Relaxed point defects in Sc3SbTe3 (I4132)

Each is one defect in a periodic cell, named by the atoms that it adds and removes. Nearby atoms may have rearranged, and its site needn't be the most stable one. Unless it was free, the lattice is the bulk crystal's, which may come from another functional.

One interstitial F atom (FSb12Sc36Te36), relaxed in r2SCAN with the lattice free:
85
Lattice="0 -11.7919 0 0.0146 0 11.7855 -17.6222 17.6878 17.6564" pbc="T T T"
Sc -1.462 -4.435 1.476
Te -1.417 -1.509 1.472
Sb -1.473 -7.397 1.563
Te -1.306 -10.475 4.267
Sb -1.468 -4.505 4.44
Sc -1.449 -1.555 4.397
Te -4.393 -1.425 4.44
Sc -1.703 -7.553 4.606
F -2.916 -8.586 5.884
Sc -4.129 -7.553 7.162
Sb -4.365 -4.505 7.329
Te -1.439 -1.425 7.329
Te -7.159 4.385 7.339
Sc -7.317 7.322 7.333
Sc -1.431 -4.326 7.411
Sc -4.383 -1.555 7.371
Sb -7.344 -1.508 7.36
Te -4.526 1.317 7.502
Te -1.141 -7.114 7.563
Sb -4.359 -7.397 10.206
Sc -7.309 4.407 10.249
Te -1.437 -10.28 10.294
Te -7.301 -4.452 10.253
Sc -4.37 -4.435 10.292
Te -10.25 -1.469 10.304
Sc -7.329 -1.517 10.314
Te -4.415 -1.509 10.296
Sb -7.341 1.449 10.313
Te -10.257 4.377 10.291
Sc -1.425 -7.331 10.385
Te -1.459 -4.4 10.357
Sc -4.379 1.438 10.358
Sc -4.392 -7.331 13.169
Te -4.359 -4.4 13.197
Sc -1.438 1.438 13.196
Sb -10.262 1.471 13.246
Sb -13.192 4.427 13.23
Sc -10.247 4.431 13.218
Te -7.339 4.397 13.159
Sc -13.19 7.381 13.225
Sc -10.266 10.305 13.238
Sc -13.209 13.26 13.241
Te -7.346 -1.447 13.25
Sc -7.308 1.478 13.255
Te -4.381 1.512 13.26
Te -10.268 7.372 13.258
Te -13.186 10.317 13.277
Te -4.677 4.678 15.991
Sc -4.387 -4.326 16.143
Te -10.269 4.421 16.148
Te -7.341 -4.351 16.202
Sb -10.263 -1.469 16.195
Sc -7.305 -1.456 16.192
Te -13.186 1.476 16.167
Sc -10.265 1.486 16.2
Te -7.352 1.466 16.199
Te -16.109 4.449 16.174
Sc -13.189 4.409 16.187
Sb -13.192 7.367 16.179
Sc -10.245 7.364 16.184
Sc -13.208 10.327 16.207
Te -16.116 10.293 16.266
Te -10.278 1.429 19.14
Sc -7.368 1.467 19.142
Te -13.204 4.427 19.121
Sb -16.114 7.345 19.112
Sc -13.173 7.353 19.136
Te -10.245 7.365 19.104
Te -13.197 10.273 19.134
Sc -16.126 16.171 19.111
Sc -16.145 10.303 19.176
Sc -10.27 10.293 19.152
Te -16.153 13.236 19.172
Te -13.194 1.469 22.107
Sc -10.267 1.457 22.074
Sb -16.11 4.388 22.065
Sc -13.17 4.397 22.058
Te -13.162 7.325 22.071
Sc -16.072 7.363 22.068
Te -16.295 10.28 22.086
Sc -16.137 13.218 22.092
Sc -16.134 4.44 25.018
Te -16.088 7.362 25.012
Te -16.099 13.336 25.009
Sc -16.132 7.374 27.956
